Relaxed crystal structures

Ca2AlVO6 (P21/c), relaxed in r2SCAN+U:
{"group": "P2_1/n", "cell": {"a": 5.248, "b": 5.267, "c": 7.422, "beta": 90.03}, "sites": [["Ca", "4e", 0.9951, 0.0276, 0.2496], ["Al", "2c", 0, 0.5, 0], ["V", "2b", 0.5, 0, 0], ["O", "4e", 0.0582, 0.4913, 0.2516], ["O", "4e", 0.7179, 0.279, 0.0304], ["O", "4e", 0.2214, 0.2183, 0.9699]]}

Ca4CrTiV2O12 (P-1), relaxed in r2SCAN+U:
{"group": "P-1", "cell": {"a": 5.33, "b": 5.411, "c": 7.502, "alpha": 90, "beta": 89.94, "gamma": 90.05}, "sites": [["Ca", "2i", 0.9901, 0.0426, 0.2506], ["Ca", "2i", 0.5085, 0.5398, 0.251], ["Cr", "1c", 0, 0.5, 0], ["V", "1d", 0.5, 0, 0], ["Ti", "1f", 0.5, 0, 0.5], ["V", "1g", 0, 0.5, 0.5], ["O", "2i", 0.071, 0.4852, 0.2568], ["O", "2i", 0.4253, 0.9833, 0.2432], ["O", "2i", 0.7071, 0.2778, 0.0391], ["O", "2i", 0.2221, 0.2085, 0.963], ["O", "2i", 0.7901, 0.793, 0.4606], ["O", "2i", 0.2943, 0.7104, 0.5391]]}

Ca4RhV3O12 (P-1), relaxed in r2SCAN+U:
{"group": "P-1", "cell": {"a": 5.328, "b": 5.403, "c": 7.522, "alpha": 89.79, "beta": 89.92, "gamma": 90.8}, "sites": [["Ca", "2i", 0.9939, 0.0426, 0.2533], ["Ca", "2i", 0.5132, 0.5458, 0.2529], ["Rh", "1c", 0, 0.5, 0], ["V", "1d", 0.5, 0, 0], ["V", "1g", 0, 0.5, 0.5], ["V", "1f", 0.5, 0, 0.5], ["O", "2i", 0.0749, 0.4842, 0.2609], ["O", "2i", 0.4252, 0.9812, 0.2444], ["O", "2i", 0.6947, 0.2836, 0.0415], ["O", "2i", 0.2143, 0.1973, 0.961], ["O", "2i", 0.7883, 0.7875, 0.4594], ["O", "2i", 0.2959, 0.7214, 0.5383]]}

Ca4CrV3O12 (P-1), relaxed in r2SCAN+U:
{"group": "P-1", "cell": {"a": 5.32, "b": 5.372, "c": 7.483, "alpha": 89.95, "beta": 89.95, "gamma": 90.83}, "sites": [["Ca", "2i", 0.9935, 0.0372, 0.2508], ["Ca", "2i", 0.5102, 0.5395, 0.2503], ["Cr", "1c", 0, 0.5, 0], ["V", "1d", 0.5, 0, 0], ["V", "1g", 0, 0.5, 0.5], ["V", "1f", 0.5, 0, 0.5], ["O", "2i", 0.0678, 0.4887, 0.2572], ["O", "2i", 0.4292, 0.9819, 0.2446], ["O", "2i", 0.7071, 0.2788, 0.0388], ["O", "2i", 0.2197, 0.2094, 0.9656], ["O", "2i", 0.7881, 0.788, 0.4626], ["O", "2i", 0.2956, 0.7206, 0.5373]]}

Sr4CrV3O12 (Cmmm), relaxed in r2SCAN+U:
{"group": "Cmmm", "cell": {"a": 7.665, "b": 7.758, "c": 7.657}, "sites": [["Sr", "8m", 0.25, 0.25, 0.2504], ["Cr", "2a", 0, 0, 0], ["V", "2b", 0.5, 0, 0], ["V", "2c", 0.5, 0, 0.5], ["V", "2d", 0, 0, 0.5], ["O", "4g", 0.2563, 0, 0], ["O", "4h", 0.2574, 0, 0.5], ["O", "4i", 0, 0.2548, 0], ["O", "4j", 0, 0.2503, 0.5], ["O", "4k", 0, 0, 0.2572], ["O", "4l", 0, 0.5, 0.2452]]}
